Relaxed structures from a DFT study of Mo substituting for Cu at the (101)[010] symmetric tilt grain boundary in θ-CuAl2

They can include metastable forms and reference structures, such as a clean host or a free molecule. Learned potentials proposed many of the starting structures, and made any amorphous part.

A periodic cell (112 Al and 56 Cu atoms), relaxed in r2SCAN with the first 28 atoms held:
168
Lattice="9.0021 -3.8423 0 6.0014 7.6847 0 0 0 26.5595" pbc="T T T"
Cu 6.043 -1.487 0
Al 4.078 0.1 0
Al 10.079 0.101 0
Al 1.006 0.968 0
Al 7.007 0.969 0
Cu 3.042 2.355 0
Cu 9.043 2.356 0
Al 7.079 3.943 0
Al 13.08 3.943 0
Al 4.006 4.811 0
Al 10.007 4.811 0
Cu 6.042 6.198 0
Al 8.067 -1.391 1.569
Al 5.066 2.451 1.569
Al 11.068 2.452 1.569
Al 8.067 6.294 1.569
Cu 8.968 -3.787 1.955
Cu 5.968 0.055 1.955
Cu 11.969 0.055 1.955
Cu 8.968 3.897 1.955
Cu 8.968 -3.787 24.604
Cu 5.968 0.055 24.604
Cu 11.969 0.055 24.604
Cu 8.968 3.897 24.604
Al 8.067 -1.391 24.991
Al 5.066 2.451 24.991
Al 11.068 2.452 24.991
Al 8.067 6.294 24.991
Al 2.097 1.588 2.363
Al 8.095 1.59 2.367
Al 5.1 5.431 2.361
Al 11.096 5.436 2.366
Al 3.962 0.083 3.504
Al 9.964 0.077 3.497
Al 6.963 3.923 3.508
Al 12.963 3.92 3.492
Cu 8.997 -2.255 3.807
Cu 5.99 1.592 3.812
Cu 11.999 1.586 3.799
Cu 8.992 5.432 3.814
Al 6.948 -0.762 4.163
Al 3.949 3.086 4.174
Al 9.948 3.077 4.16
Al 6.954 6.928 4.172
Al 11.037 5.435 5.347
Al 2.039 1.592 5.361
Al 8.027 1.585 5.353
Al 5.035 5.438 5.364
Cu 8.987 -0.764 5.685
Cu 2.993 -0.75 5.696
Cu 5.985 3.094 5.7
Cu 11.99 3.077 5.679
Al 8.039 -3.109 6.024
Al 5.043 0.747 6.044
Al 11.034 0.732 6.025
Al 8.019 4.608 6.045
Al 9.892 3.06 7.128
Al 6.94 -0.767 7.235
Al 3.949 3.11 7.233
Al 6.96 6.945 7.243
Cu 12.002 4.603 7.536
Cu 8.978 0.734 7.561
Cu 3.011 0.764 7.574
Cu 5.98 4.616 7.581
Al 3.941 -1.603 7.903
Al 9.975 -1.586 7.889
Al 6.934 2.249 7.903
Al 12.932 2.251 7.912
Al 8.078 -3.076 9.055
Al 5.034 0.741 9.099
Al 11.006 0.774 9.122
Al 8.019 4.556 9.117
Cu 5.971 -1.643 9.514
Cu 3.027 2.302 9.463
Cu 8.956 2.252 9.467
Al 10.875 3.737 9.521
Cu 5.993 6.115 9.482
Al 8.045 -0.076 9.742
Al 1.994 0 9.733
Al 5.04 3.802 9.783
Al 3.774 -1.499 10.904
Al 10.02 -1.542 10.932
Al 6.945 2.3 10.912
Al 12.928 2.406 10.942
Cu 0.105 -0.039 11.349
Cu 6.043 0.016 11.292
Cu 3.055 3.883 11.334
Al 7.45 -2.029 11.626
Al 10.242 1.955 11.631
Al 4.035 1.467 11.713
Cu 11.312 4.46 11.723
Al 7.108 5.214 11.693
Al 8.206 2.877 13.168
Cu 9.145 5.239 13.21
Cu 9.144 -2.347 13.347
Al 5.264 -1.155 13.252
Al 11.156 -0.964 13.309
Al 2.092 -0.138 13.285
Cu 6.086 1.475 13.271
Cu 12.088 1.506 13.333
Al 5.225 6.606 13.303
Al 5.036 3.728 13.39
Al 8.054 -0.071 13.628
Al 11.156 3.715 13.996
Al 4.025 1.397 14.872
Al 9.999 1.356 14.9
Al 7.067 5.236 14.867
Al 7.156 -2.379 14.999
Cu 6.049 -0.058 15.265
Cu 3.113 3.794 15.291
Cu 9.043 3.788 15.272
Cu 6.146 7.617 15.269
Al 3.968 -1.567 15.61
Al 6.979 2.263 15.574
Al 9.992 -1.578 15.675
Al 12.982 2.28 15.672
Al 2.111 -0.096 16.815
Al 8.074 -0.091 16.796
Al 5.112 3.741 16.794
Al 11.064 3.768 16.841
Cu 3.057 2.249 17.128
Cu 9.034 2.243 17.117
Cu 6.051 6.095 17.121
Cu 6.043 -1.581 17.151
Al 8.101 -3.092 17.514
Al 5.087 0.757 17.483
Al 11.086 0.759 17.481
Al 8.088 4.598 17.48
Al 3.992 -1.589 18.668
Al 10.008 -1.587 18.672
Al 6.996 2.253 18.663
Al 13.004 2.254 18.671
Cu 3.037 0.753 19.007
Cu 9.033 0.75 18.998
Cu 6.036 4.594 18.994
Cu 12.031 4.597 19.016
Al 3.998 3.094 19.338
Al 6.996 6.936 19.343
Al 6.988 -0.743 19.35
Al 9.978 3.089 19.352
Al 8.071 -3.101 20.537
Al 5.071 0.748 20.534
Al 11.075 0.739 20.528
Al 8.07 4.59 20.534
Cu 3.025 -0.755 20.877
Cu 9.026 -0.756 20.871
Cu 6.027 3.091 20.872
Cu 12.024 3.083 20.872
Al 2.065 1.589 21.212
Al 8.062 1.59 21.203
Al 5.065 5.432 21.209
Al 11.062 5.431 21.213
Al 6.977 -0.751 22.392
Al 3.976 3.09 22.391
Al 9.974 3.087 22.393
Al 6.975 6.931 22.392
Cu 9.013 -2.25 22.755
Cu 6.014 1.593 22.756
Cu 12.013 1.59 22.754
Cu 9.014 5.434 22.757
Al 3.976 0.086 23.066
Al 9.975 0.085 23.065
Al 6.974 3.93 23.064
Al 12.976 3.926 23.066
Al 2.107 1.585 24.2
Al 8.108 1.586 24.2
Al 5.106 5.426 24.2
Al 11.109 5.429 24.199

A slab (112 Al, 55 Cu and 1 Mo atoms), relaxed in r2SCAN with the first 28 atoms held:
168
Lattice="9.0021 -3.8423 0 6.0014 7.6847 0 0 0 38.04" pbc="T T F"
Cu 5.957 0.001 16.125
Cu 11.958 0.001 16.125
Cu 8.958 3.843 16.125
Cu 14.96 3.843 16.125
Al 8.061 -1.443 16.526
Al 5.061 2.399 16.526
Al 11.062 2.399 16.526
Al 8.061 6.241 16.526
Cu 6.03 -1.553 18.077
Al 4.078 0.04 18.078
Al 10.079 0.041 18.078
Al 1.004 0.894 18.084
Al 7.005 0.895 18.084
Cu 3.03 2.289 18.077
Cu 9.031 2.29 18.077
Al 7.079 3.883 18.078
Al 13.08 3.883 18.078
Al 4.005 4.737 18.084
Al 10.006 4.737 18.084
Cu 6.03 6.132 18.077
Al 8.042 -1.456 19.645
Al 5.041 2.386 19.645
Al 11.043 2.386 19.645
Al 8.042 6.228 19.645
Cu 5.951 -0.002 20.035
Cu 11.953 -0.001 20.035
Cu 8.952 3.841 20.035
Cu 14.954 3.84 20.035
Al 10.832 2.513 6.111
Al 6.614 -2.563 6.429
Al 7.24 5.862 6.419
Al 4.232 1.967 6.523
Cu 8.798 3.946 6.521
Cu 5.742 -0.028 6.664
Cu 9.031 -3.451 6.756
Al 13.367 2.439 6.784
Cu 11.873 0.383 6.913
Al 3.904 -1.581 7.008
Al 6.851 2.299 7.109
Al 9.922 -1.148 7.394
Mo 9.227 1.896 8.115
Al 2.047 0.108 8.238
Al 7.625 -0.073 8.345
Al 4.999 3.935 8.3
Al 11.015 3.796 8.387
Cu 6.073 6.202 8.636
Cu 5.838 -1.602 8.668
Cu 3.042 2.335 8.67
Al 8.049 4.437 8.829
Al 7.956 -3.008 8.961
Al 4.95 0.735 8.988
Al 11.218 0.716 9.312
Al 7.077 2.193 10.041
Al 9.982 -1.703 10.237
Al 13.128 2.322 10.247
Al 9.878 6.002 10.179
Cu 8.967 0.618 10.484
Cu 2.997 0.691 10.526
Cu 6.075 4.562 10.485
Cu 11.976 4.544 10.566
Al 9.917 2.939 10.662
Al 6.899 -0.839 10.919
Al 4.001 3.065 10.873
Al 6.978 6.908 10.873
Al 8.107 4.491 11.991
Al 8.017 -3.171 12.07
Al 5.024 0.685 12.053
Al 11.019 0.663 12.099
Cu 6.033 3.024 12.335
Cu 2.998 -0.839 12.405
Cu 8.989 -0.822 12.393
Cu 11.947 3.009 12.395
Al 2.043 1.503 12.744
Al 8.042 1.52 12.689
Al 5.058 5.376 12.72
Al 11.039 5.368 12.744
Al 6.951 -0.808 13.928
Al 3.962 3.024 13.904
Al 9.941 3.006 13.922
Al 6.948 6.864 13.912
Cu 8.983 -2.315 14.27
Cu 5.994 1.544 14.253
Cu 12 1.52 14.269
Cu 8.989 5.352 14.264
Al 3.957 0.019 14.58
Al 9.943 0.018 14.607
Al 6.961 3.861 14.559
Al 12.955 3.85 14.591
Al 2.088 1.527 15.722
Al 8.079 1.54 15.716
Al 5.096 5.366 15.718
Al 11.089 5.369 15.718
Al 8.079 1.535 20.45
Al 5.078 5.378 20.449
Al 11.083 5.375 20.448
Al 2.076 1.537 20.452
Al 3.946 0.029 21.572
Al 9.946 0.031 21.575
Al 6.946 3.873 21.572
Al 12.946 3.872 21.577
Cu 8.982 -2.308 21.893
Cu 5.981 1.535 21.893
Cu 11.983 1.535 21.894
Cu 8.982 5.377 21.892
Al 6.943 -0.811 22.248
Al 3.941 3.032 22.248
Al 9.943 3.03 22.247
Al 6.942 6.873 22.249
Al 2.032 1.533 23.432
Al 8.035 1.535 23.433
Al 5.034 5.378 23.433
Al 11.038 5.376 23.433
Cu 2.988 -0.813 23.772
Cu 8.989 -0.813 23.774
Cu 5.987 3.031 23.772
Cu 11.988 3.03 23.776
Al 8.035 -3.155 24.121
Al 5.035 0.688 24.121
Al 11.035 0.689 24.121
Al 8.034 4.531 24.12
Al 6.95 -0.808 25.309
Al 3.947 3.037 25.309
Al 9.949 3.036 25.309
Al 6.949 6.878 25.309
Cu 2.986 0.692 25.635
Cu 8.988 0.692 25.637
Cu 5.986 4.534 25.637
Cu 11.989 4.535 25.638
Al 3.951 -1.651 25.985
Al 9.951 -1.652 25.986
Al 6.952 2.191 25.985
Al 12.952 2.191 25.986
Al 8.038 -3.145 27.166
Al 5.038 0.698 27.165
Al 11.039 0.698 27.166
Al 8.038 4.539 27.165
Cu 6.001 -1.653 27.505
Cu 3 2.189 27.505
Cu 9.002 2.189 27.506
Cu 6.001 6.031 27.505
Al 2.033 -0.153 27.847
Al 8.033 -0.153 27.846
Al 5.033 3.689 27.847
Al 11.034 3.69 27.849
Al 3.973 -1.652 29.031
Al 9.974 -1.653 29.03
Al 6.974 2.19 29.03
Al 12.975 2.189 29.031
Cu 5.989 -0.123 29.37
Cu 2.987 3.719 29.37
Cu 8.989 3.72 29.37
Cu 5.988 7.561 29.37
Al 6.97 -2.429 29.73
Al 3.971 1.414 29.73
Al 9.972 1.415 29.73
Al 6.971 5.256 29.73
Al 1.993 -0.079 30.881
Al 7.993 -0.079 30.883
Al 4.993 3.764 30.882
Al 10.993 3.764 30.885
Cu 9.016 -2.377 31.265
Cu 6.015 1.466 31.265
Cu 12.016 1.465 31.265
Cu 9.016 5.308 31.266
Al 4.672 -0.602 31.531
Al 10.671 -0.601 31.53
Al 7.672 3.242 31.531
Al 13.672 3.241 31.53

A slab (112 Al, 55 Cu and 1 Mo atoms), relaxed in r2SCAN with the first 28 atoms held:
168
Lattice="9.0021 -3.8423 0 6.0014 7.6847 0 0 0 38.04" pbc="T T F"
Cu 5.957 0.001 16.125
Cu 11.958 0.001 16.125
Cu 8.958 3.843 16.125
Cu 14.96 3.843 16.125
Al 8.061 -1.443 16.526
Al 5.061 2.399 16.526
Al 11.062 2.399 16.526
Al 8.061 6.241 16.526
Cu 6.03 -1.553 18.077
Al 4.078 0.04 18.078
Al 10.079 0.041 18.078
Al 1.004 0.894 18.084
Al 7.005 0.895 18.084
Cu 3.03 2.289 18.077
Cu 9.031 2.29 18.077
Al 7.079 3.883 18.078
Al 13.08 3.883 18.078
Al 4.005 4.737 18.084
Al 10.006 4.737 18.084
Cu 6.03 6.132 18.077
Al 8.042 -1.456 19.645
Al 5.041 2.386 19.645
Al 11.043 2.386 19.645
Al 8.042 6.228 19.645
Cu 5.951 -0.002 20.035
Cu 11.953 -0.001 20.035
Cu 8.952 3.841 20.035
Cu 14.954 3.84 20.035
Al 7.308 -2.099 6.497
Al 4.308 1.743 6.498
Al 10.307 1.74 6.497
Al 7.308 5.585 6.498
Cu 5.964 -0.026 6.762
Cu 11.966 -0.026 6.76
Cu 8.965 3.816 6.762
Cu 14.966 3.816 6.761
Al 3.985 -1.569 7.147
Al 9.988 -1.567 7.143
Al 6.988 2.273 7.142
Al 12.987 2.273 7.143
Al 2.004 -0.079 8.304
Al 8.006 -0.079 8.303
Al 5.006 3.763 8.302
Al 11.008 3.762 8.304
Cu 5.992 -1.62 8.653
Cu 2.991 2.223 8.654
Cu 8.992 2.222 8.653
Cu 5.991 6.065 8.653
Al 8.01 -3.144 9.006
Al 5.011 0.699 9.007
Al 11.011 0.698 9.006
Al 8.011 4.541 9.006
Al 3.95 -1.643 10.181
Al 9.951 -1.644 10.18
Al 6.951 2.199 10.18
Al 12.951 2.199 10.179
Cu 2.975 0.691 10.529
Cu 8.976 0.691 10.528
Cu 5.975 4.534 10.528
Cu 11.976 4.534 10.53
Al 6.94 -0.802 10.855
Al 3.939 3.04 10.854
Al 9.94 3.039 10.855
Al 6.94 6.883 10.855
Al 8.023 -3.155 12.044
Al 5.023 0.688 12.044
Al 11.023 0.687 12.045
Al 8.023 4.53 12.045
Cu 2.978 -0.811 12.397
Cu 8.98 -0.811 12.396
Cu 5.98 3.032 12.397
Cu 11.981 3.031 12.397
Al 2.021 1.539 12.721
Al 8.023 1.538 12.721
Al 5.023 5.381 12.721
Al 11.023 5.38 12.721
Al 6.937 -0.813 13.91
Al 3.936 3.029 13.909
Al 9.938 3.029 13.91
Al 6.937 6.871 13.911
Cu 8.98 -2.309 14.269
Cu 5.979 1.534 14.271
Cu 11.981 1.532 14.27
Cu 8.98 5.376 14.27
Al 3.948 0.021 14.592
Al 9.948 0.022 14.59
Al 6.947 3.864 14.592
Al 12.949 3.863 14.592
Al 2.08 1.535 15.717
Al 8.083 1.532 15.72
Al 5.081 5.376 15.719
Al 11.082 5.376 15.719
Al 2.082 1.527 20.447
Al 5.083 5.373 20.449
Al 11.075 5.38 20.449
Al 8.075 1.532 20.452
Al 3.945 0.022 21.583
Al 9.944 0.018 21.57
Al 6.951 3.865 21.59
Al 12.945 3.867 21.568
Cu 8.986 -2.318 21.901
Cu 5.971 1.53 21.9
Cu 11.981 1.528 21.886
Cu 8.98 5.376 21.901
Al 6.938 -0.817 22.237
Al 9.935 3.027 22.244
Al 3.933 3.03 22.256
Al 6.945 6.866 22.255
Al 2.036 1.533 23.445
Al 8.022 1.531 23.427
Al 5.026 5.378 23.443
Al 11.031 5.38 23.436
Cu 2.985 -0.818 23.794
Cu 8.968 -0.823 23.769
Cu 5.968 3.024 23.783
Cu 11.981 3.028 23.756
Al 8.02 -3.167 24.117
Al 5.04 0.67 24.14
Al 11.016 0.682 24.105
Al 8.018 4.527 24.127
Al 9.919 3.02 25.247
Al 3.933 3.04 25.323
Al 6.953 6.879 25.323
Al 6.936 -0.839 25.364
Cu 8.964 0.675 25.62
Cu 11.978 4.545 25.634
Cu 2.999 0.69 25.658
Cu 5.969 4.541 25.651
Al 3.954 -1.66 26.024
Al 9.97 -1.651 25.97
Al 6.914 2.175 25.978
Al 12.938 2.207 25.976
Al 8.045 -3.117 27.147
Al 11.003 0.709 27.135
Al 5.009 0.679 27.235
Al 7.976 4.514 27.219
Cu 3.012 2.231 27.527
Cu 8.938 2.232 27.467
Cu 5.981 6.087 27.515
Cu 6.034 -1.689 27.655
Al 10.927 3.71 27.706
Al 8.027 -0.057 27.848
Al 2.017 -0.101 27.854
Al 4.99 3.753 27.879
Al 10.068 -1.56 29.022
Al 13.003 2.274 29.028
Al 6.969 2.359 29.014
Al 9.837 5.96 28.952
Cu 5.996 -0.019 29.429
Cu 11.937 -0.006 29.412
Cu 6.015 7.662 29.397
Al 10.187 1.871 29.527
Al 6.898 5.203 29.716
Al 3.818 1.391 29.795
Al 7.591 -1.808 29.932
Mo 11.58 4.291 30.152
Al 2.044 -0.373 31.008
Al 8.028 0.746 30.996
Al 4.803 3.823 31.038
Cu 9.042 5.035 31.136
Cu 5.737 1.509 31.317
Cu 12.111 1.774 31.334
Cu 9.568 -2.322 31.377
Al 4.872 -0.967 31.437
Al 13.792 3.554 31.543
Al 10.524 -0.069 31.57
Al 7.354 3.312 31.677
Al 10.021 2.922 31.915

A slab (112 Al and 56 Cu atoms), relaxed in r2SCAN with the first 28 atoms held:
168
Lattice="9.0021 -3.8423 0 6.0014 7.6847 0 0 0 38.04" pbc="T T F"
Cu 5.957 0.001 16.125
Cu 11.958 0.001 16.125
Cu 8.958 3.843 16.125
Cu 14.96 3.843 16.125
Al 8.061 -1.443 16.526
Al 5.061 2.399 16.526
Al 11.062 2.399 16.526
Al 8.061 6.241 16.526
Cu 6.03 -1.553 18.077
Al 4.078 0.04 18.078
Al 10.079 0.041 18.078
Al 1.004 0.894 18.084
Al 7.005 0.895 18.084
Cu 3.03 2.289 18.077
Cu 9.031 2.29 18.077
Al 7.079 3.883 18.078
Al 13.08 3.883 18.078
Al 4.005 4.737 18.084
Al 10.006 4.737 18.084
Cu 6.03 6.132 18.077
Al 8.042 -1.456 19.645
Al 5.041 2.386 19.645
Al 11.043 2.386 19.645
Al 8.042 6.228 19.645
Cu 5.951 -0.002 20.035
Cu 11.953 -0.001 20.035
Cu 8.952 3.841 20.035
Cu 14.954 3.84 20.035
Al 7.312 -2.098 6.495
Al 4.313 1.745 6.497
Al 10.314 1.744 6.496
Al 7.314 5.587 6.497
Cu 5.969 -0.024 6.76
Cu 11.97 -0.025 6.76
Cu 8.97 3.817 6.761
Cu 14.971 3.818 6.76
Al 3.991 -1.567 7.145
Al 9.993 -1.567 7.142
Al 6.993 2.275 7.141
Al 12.992 2.276 7.144
Al 2.009 -0.077 8.303
Al 8.011 -0.078 8.303
Al 5.011 3.764 8.303
Al 11.012 3.764 8.304
Cu 5.996 -1.618 8.653
Cu 2.996 2.224 8.653
Cu 8.997 2.224 8.653
Cu 5.996 6.066 8.652
Al 8.014 -3.142 9.004
Al 5.014 0.7 9.006
Al 11.016 0.699 9.005
Al 8.015 4.542 9.006
Al 3.954 -1.642 10.179
Al 9.956 -1.642 10.178
Al 6.955 2.201 10.178
Al 12.956 2.2 10.178
Cu 2.979 0.692 10.529
Cu 8.98 0.692 10.527
Cu 5.979 4.535 10.528
Cu 11.981 4.535 10.529
Al 6.944 -0.801 10.854
Al 3.943 3.041 10.854
Al 9.945 3.041 10.855
Al 6.944 6.883 10.854
Al 8.026 -3.155 12.044
Al 5.026 0.688 12.044
Al 11.027 0.688 12.045
Al 8.026 4.53 12.045
Cu 2.982 -0.811 12.396
Cu 8.984 -0.811 12.394
Cu 5.982 3.032 12.396
Cu 11.984 3.031 12.396
Al 2.024 1.539 12.72
Al 8.025 1.538 12.719
Al 5.024 5.381 12.72
Al 11.026 5.381 12.721
Al 6.939 -0.813 13.909
Al 3.939 3.03 13.91
Al 9.94 3.029 13.909
Al 6.939 6.871 13.909
Cu 8.982 -2.309 14.269
Cu 5.981 1.534 14.27
Cu 11.983 1.533 14.27
Cu 8.982 5.376 14.27
Al 3.95 0.021 14.591
Al 9.95 0.021 14.59
Al 6.948 3.864 14.593
Al 12.951 3.863 14.591
Al 2.081 1.534 15.718
Al 8.083 1.532 15.719
Al 5.082 5.374 15.72
Al 11.084 5.375 15.72
Al 2.08 1.532 20.448
Al 5.081 5.372 20.448
Al 8.078 1.532 20.454
Al 11.075 5.378 20.453
Al 3.943 0.029 21.58
Al 9.948 0.021 21.574
Al 6.946 3.868 21.587
Al 12.949 3.869 21.575
Cu 8.986 -2.314 21.895
Cu 5.977 1.534 21.897
Cu 11.983 1.532 21.887
Cu 8.977 5.375 21.903
Al 6.946 -0.813 22.239
Al 9.937 3.029 22.249
Al 3.935 3.028 22.252
Al 6.942 6.873 22.26
Al 2.037 1.526 23.45
Al 8.024 1.531 23.426
Al 5.024 5.376 23.449
Al 11.034 5.381 23.433
Cu 2.987 -0.814 23.785
Cu 8.989 -0.823 23.772
Cu 5.972 3.034 23.784
Cu 11.984 3.029 23.764
Al 8.039 -3.171 24.12
Al 5.019 0.689 24.126
Al 11.035 0.68 24.106
Al 8.017 4.54 24.137
Al 6.94 -0.809 25.284
Al 3.934 3.029 25.326
Al 9.931 3.037 25.266
Al 6.952 6.871 25.339
Cu 8.977 0.686 25.616
Cu 11.996 4.538 25.628
Cu 2.985 0.671 25.673
Cu 5.968 4.542 25.663
Al 3.945 -1.675 26.012
Al 9.949 -1.66 25.992
Al 6.938 2.197 25.975
Al 12.939 2.201 25.996
Al 11.027 0.688 27.117
Al 8.046 -3.13 27.173
Al 5.034 0.707 27.183
Al 8.019 4.509 27.238
Cu 6.007 -1.634 27.494
Cu 2.981 2.194 27.536
Cu 8.961 2.236 27.463
Cu 5.99 6.039 27.545
Al 8.014 -0.111 27.843
Al 10.981 3.667 27.758
Al 2.051 -0.181 27.901
Al 5.011 3.7 27.886
Al 9.942 -1.605 29.042
Al 6.993 2.227 29.019
Al 12.976 2.221 29.077
Al 10.027 5.879 29.077
Cu 5.951 -0.097 29.379
Cu 2.94 3.747 29.408
Cu 6.007 7.59 29.405
Al 10.012 1.528 29.504
Al 7.007 -2.334 29.713
Al 3.88 1.38 29.723
Al 7.003 5.224 29.733
Cu 11.161 3.73 30.275
Al 1.953 -0.159 30.921
Al 7.949 0.14 30.899
Al 4.865 3.759 30.936
Cu 5.846 1.456 31.248
Cu 9.092 4.995 31.179
Cu 9.009 -2.27 31.28
Cu 12.016 1.551 31.329
Al 4.558 -0.644 31.513
Al 13.579 3.406 31.538
Al 10.507 -0.35 31.567
Al 7.377 3.264 31.61
Al 9.817 2.443 31.976

A slab (112 Al, 55 Cu and 1 Mo atoms), relaxed in r2SCAN with the first 28 atoms held:
168
Lattice="9.0021 -3.8423 0 6.0014 7.6847 0 0 0 38.04" pbc="T T F"
Cu 5.957 0.001 16.125
Cu 11.958 0.001 16.125
Cu 8.958 3.843 16.125
Cu 14.96 3.843 16.125
Al 8.061 -1.443 16.526
Al 5.061 2.399 16.526
Al 11.062 2.399 16.526
Al 8.061 6.241 16.526
Cu 6.03 -1.553 18.077
Al 4.078 0.04 18.078
Al 10.079 0.041 18.078
Al 1.004 0.894 18.084
Al 7.005 0.895 18.084
Cu 3.03 2.289 18.077
Cu 9.031 2.29 18.077
Al 7.079 3.883 18.078
Al 13.08 3.883 18.078
Al 4.005 4.737 18.084
Al 10.006 4.737 18.084
Cu 6.03 6.132 18.077
Al 8.042 -1.456 19.645
Al 5.041 2.386 19.645
Al 11.043 2.386 19.645
Al 8.042 6.228 19.645
Cu 5.951 -0.002 20.035
Cu 11.953 -0.001 20.035
Cu 8.952 3.841 20.035
Cu 14.954 3.84 20.035
Al 10.542 1.573 6.439
Al 7.307 5.772 6.404
Al 6.872 -2.522 6.492
Al 4.192 1.458 6.524
Cu 3.268 3.773 6.597
Cu 8.852 3.881 6.607
Cu 5.97 -0.195 6.723
Cu 9.051 -3.668 6.767
Al 10.351 -1.584 6.839
Al 4.011 -1.623 7.013
Al 13.172 2.35 6.964
Al 6.779 2.118 7.112
Al 8.032 -0.374 8.239
Al 2.118 -0.077 8.304
Al 11.068 3.68 8.264
Al 5.003 3.821 8.328
Mo 8.988 2.08 8.354
Cu 6.06 6.119 8.617
Cu 5.938 -1.681 8.698
Cu 3.062 2.222 8.676
Al 8.026 4.51 8.937
Al 8.006 -3.145 9.045
Al 5.026 0.624 9.047
Al 11.115 0.641 9.005
Al 6.994 2.186 10.125
Al 9.988 -1.695 10.173
Al 12.996 2.197 10.183
Al 9.922 5.997 10.2
Cu 8.989 0.615 10.48
Cu 6.013 4.566 10.514
Cu 3.001 0.675 10.552
Cu 11.984 4.498 10.558
Al 9.921 2.995 10.701
Al 6.94 -0.864 10.882
Al 3.967 3.047 10.859
Al 6.967 6.89 10.859
Al 5.051 0.679 12.046
Al 8.075 4.511 12.021
Al 8.02 -3.188 12.065
Al 11.022 0.657 12.052
Cu 2.999 -0.821 12.421
Cu 8.989 -0.824 12.388
Cu 6.016 3.021 12.356
Cu 11.941 2.99 12.387
Al 2.031 1.517 12.735
Al 8.034 1.506 12.707
Al 5.029 5.377 12.71
Al 11.038 5.356 12.734
Al 6.945 -0.814 13.921
Al 3.953 3.023 13.905
Al 9.933 3.006 13.908
Al 6.942 6.86 13.915
Cu 8.977 -2.316 14.264
Cu 5.984 1.54 14.264
Cu 11.99 1.517 14.268
Cu 8.989 5.359 14.267
Al 3.95 0.025 14.596
Al 9.949 0.013 14.592
Al 12.95 3.845 14.584
Al 6.954 3.863 14.572
Al 2.077 1.533 15.722
Al 8.082 1.534 15.711
Al 5.09 5.37 15.714
Al 11.093 5.368 15.717
Al 2.077 1.535 20.449
Al 8.079 1.535 20.449
Al 5.079 5.377 20.447
Al 11.081 5.376 20.448
Al 3.947 0.031 21.574
Al 9.949 0.031 21.576
Al 6.947 3.874 21.574
Al 12.948 3.873 21.575
Cu 8.984 -2.307 21.895
Cu 5.984 1.535 21.893
Cu 11.985 1.536 21.893
Cu 8.985 5.378 21.894
Al 6.944 -0.81 22.249
Al 3.944 3.033 22.248
Al 9.946 3.033 22.248
Al 6.944 6.874 22.249
Al 2.036 1.535 23.433
Al 8.038 1.535 23.433
Al 5.037 5.378 23.434
Al 11.039 5.377 23.433
Cu 2.99 -0.811 23.774
Cu 8.991 -0.812 23.776
Cu 5.99 3.032 23.773
Cu 11.992 3.031 23.776
Al 8.038 -3.154 24.121
Al 5.038 0.688 24.121
Al 11.039 0.69 24.121
Al 8.038 4.531 24.122
Al 6.953 -0.806 25.31
Al 3.952 3.038 25.309
Al 9.953 3.037 25.31
Al 6.952 6.879 25.31
Cu 2.991 0.694 25.637
Cu 8.992 0.693 25.638
Cu 5.992 4.535 25.638
Cu 11.993 4.536 25.639
Al 3.955 -1.649 25.986
Al 9.956 -1.65 25.987
Al 6.956 2.192 25.986
Al 12.957 2.192 25.986
Al 8.043 -3.144 27.166
Al 5.042 0.699 27.166
Al 11.044 0.7 27.167
Al 8.044 4.541 27.165
Cu 6.006 -1.652 27.506
Cu 3.005 2.19 27.506
Cu 9.006 2.191 27.506
Cu 6.005 6.033 27.506
Al 2.037 -0.152 27.847
Al 8.038 -0.151 27.848
Al 5.037 3.691 27.848
Al 11.038 3.691 27.848
Al 3.977 -1.65 29.032
Al 9.978 -1.652 29.029
Al 6.979 2.191 29.032
Al 12.979 2.19 29.03
Cu 5.993 -0.122 29.371
Cu 2.993 3.72 29.371
Cu 8.993 3.722 29.371
Cu 5.993 7.562 29.371
Al 6.975 -2.427 29.731
Al 3.976 1.415 29.731
Al 9.977 1.416 29.731
Al 6.976 5.258 29.731
Al 1.998 -0.077 30.883
Al 7.998 -0.078 30.883
Al 4.998 3.765 30.884
Al 10.998 3.765 30.884
Cu 9.02 -2.376 31.265
Cu 6.021 1.467 31.266
Cu 12.021 1.466 31.266
Cu 9.021 5.31 31.267
Al 4.676 -0.599 31.532
Al 10.677 -0.602 31.529
Al 7.676 3.244 31.531
Al 13.677 3.241 31.53
